Relaxed crystal structures

NiBeSi (Pnma), no spin, relaxed in r2SCAN:
{"group": "Pnma", "cell": {"a": 4.639, "b": 3.639, "c": 7.192}, "sites": [["Ni", "4c", 0.2234, 0.25, 0.1682], ["Be", "4c", 0.1458, 0.25, 0.4864], ["Si", "4c", 0.1076, 0.25, 0.847]]}

NiBe2 (Pnma), relaxed in r2SCAN:
{"group": "Pnma", "cell": {"a": 4.215, "b": 3.581, "c": 6.711}, "sites": [["Be", "4c", 0.1859, 0.25, 0.1895], ["Be", "4c", 0.1403, 0.25, 0.5236], ["Ni", "4c", 0.1297, 0.25, 0.8637]]}

NiBeB (Pnma), no spin, relaxed in r2SCAN:
{"group": "Pnma", "cell": {"a": 3.754, "b": 2.851, "c": 8.971}, "sites": [["Be", "4c", 0.3712, 0.25, 0.1746], ["B", "4c", 0.1197, 0.25, 0.5182], ["Ni", "4c", 0.1099, 0.25, 0.8802]]}

NiBeAl (Pnma), relaxed in r2SCAN:
{"group": "Pnma", "cell": {"a": 4.804, "b": 3.756, "c": 7.192}, "sites": [["Al", "4c", 0.0906, 0.25, 0.1384], ["Be", "4c", 0.1166, 0.25, 0.4975], ["Ni", "4c", 0.2449, 0.25, 0.819]]}
